Relaxed surfaces of Fe2Si (P-3m1)

Miller indices refer to the conventional cell with roughly a = 3.9 Å, c = 4.8 Å. A slab's termination, or an adsorbate's site, needn't be the most stable one. Unless it was free, the lattice is the bulk crystal's, which may come from another functional.

A (11-20) slab with CO2H added as an adsorbate (CFe40HO2Si20, net moment 4.3 μB), relaxed in RPBE with the first 36 atoms held:
64
Lattice="6.8486 0 0 0 9.7679 0 0 0 22.0481" pbc="T T F"
Si 1.276 1.468 5.736
Si 5.572 8.3 5.736
Fe 3.424 0 5.792
Fe 5.778 0.953 5.755
Si 5.597 3.443 5.752
Fe 1.095 3.922 5.77
Fe 3.424 4.884 5.816
Fe 5.753 5.846 5.77
Si 1.251 6.325 5.752
Fe 1.071 8.815 5.755
Fe 3.427 2.444 5.936
Fe 3.421 7.324 5.936
Fe 0 0 7.726
Fe 0 4.884 7.715
Fe 2.297 0.85 7.818
Si 4.603 1.553 7.813
Fe 0.01 2.443 7.803
Si 2.26 3.323 7.821
Fe 4.56 4.035 7.807
Fe 2.288 5.733 7.807
Si 4.588 6.445 7.821
Fe 6.838 7.325 7.803
Si 2.245 8.215 7.813
Fe 4.552 8.918 7.818
Fe 3.424 0 9.774
Fe 5.717 0.869 9.774
Si 1.125 1.558 9.774
Fe 3.43 2.443 9.774
Si 5.733 3.325 9.774
Fe 1.137 4.028 9.774
Fe 3.424 4.884 9.774
Fe 5.712 5.74 9.774
Si 1.116 6.443 9.774
Fe 3.419 7.325 9.774
Si 5.724 8.21 9.774
Fe 1.132 8.899 9.774
Fe 2.292 0.836 11.738
Si 4.591 1.557 11.738
Fe 0.001 2.439 11.735
Si 2.252 3.323 11.719
Fe 4.554 4.037 11.739
Fe 2.307 5.749 11.742
Fe 6.845 7.313 11.726
Fe 4.545 8.928 11.741
Fe -0.001 4.867 11.821
Si 4.591 6.463 11.76
Si 2.256 8.205 11.786
Fe 6.845 9.764 11.789
Fe 3.384 2.449 13.598
Fe 3.41 4.887 13.725
Si 1.195 6.337 13.725
Fe 3.4 7.325 13.725
Si 5.663 8.252 13.712
Fe 3.481 0.034 13.8
Fe 5.785 0.923 13.758
Si 1.249 1.426 13.785
Si 5.578 3.386 13.778
Fe 1.077 3.917 13.79
Fe 5.74 5.792 13.772
Fe 1.096 8.745 13.788
C 1.909 8.658 15.497
O 3.143 8.237 15.566
O 1.355 8.995 16.682
H 2.027 8.828 17.38

A (11-20) slab with CO2H added as an adsorbate (CFe40HO2Si20, net moment 7.2 μB), relaxed in RPBE with the first 36 atoms held:
64
Lattice="6.8486 0 0 0 9.7679 0 0 0 22.0481" pbc="T T F"
Si 1.276 1.468 5.736
Si 5.572 8.3 5.736
Fe 3.424 0 5.792
Fe 5.778 0.953 5.755
Si 5.597 3.443 5.752
Fe 1.095 3.922 5.77
Fe 3.424 4.884 5.816
Fe 5.753 5.846 5.77
Si 1.251 6.325 5.752
Fe 1.071 8.815 5.755
Fe 3.427 2.444 5.936
Fe 3.421 7.324 5.936
Fe 0 0 7.726
Fe 0 4.884 7.715
Fe 2.297 0.85 7.818
Si 4.603 1.553 7.813
Fe 0.01 2.443 7.803
Si 2.26 3.323 7.821
Fe 4.56 4.035 7.807
Fe 2.288 5.733 7.807
Si 4.588 6.445 7.821
Fe 6.838 7.325 7.803
Si 2.245 8.215 7.813
Fe 4.552 8.918 7.818
Fe 3.424 0 9.774
Fe 5.717 0.869 9.774
Si 1.125 1.558 9.774
Fe 3.43 2.443 9.774
Si 5.733 3.325 9.774
Fe 1.137 4.028 9.774
Fe 3.424 4.884 9.774
Fe 5.712 5.74 9.774
Si 1.116 6.443 9.774
Fe 3.419 7.325 9.774
Si 5.724 8.21 9.774
Fe 1.132 8.899 9.774
Fe 2.32 0.836 11.744
Si 2.255 3.328 11.714
Fe 4.564 4.033 11.728
Fe 2.295 5.74 11.74
Si 4.6 6.439 11.719
Fe 0.002 7.327 11.721
Si 2.259 8.224 11.732
Fe 4.543 8.928 11.739
Fe 6.837 0.015 11.84
Si 4.62 1.528 11.778
Fe 6.847 2.437 11.752
Fe 0.005 4.889 11.822
Fe 3.43 2.481 13.567
Fe 3.45 7.327 13.596
Si 1.268 1.527 13.719
Fe 3.439 4.895 13.722
Si 5.637 8.258 13.703
Fe 1.101 8.836 13.749
Si 5.617 3.459 13.763
Fe 1.108 3.959 13.758
Fe 5.77 5.84 13.767
Si 1.261 6.353 13.79
Fe 3.427 0.009 13.92
Fe 5.806 0.975 13.978
O 3.478 0.132 15.941
O 5.604 0.926 15.978
C 4.531 0.53 16.531
H 4.515 0.53 17.637
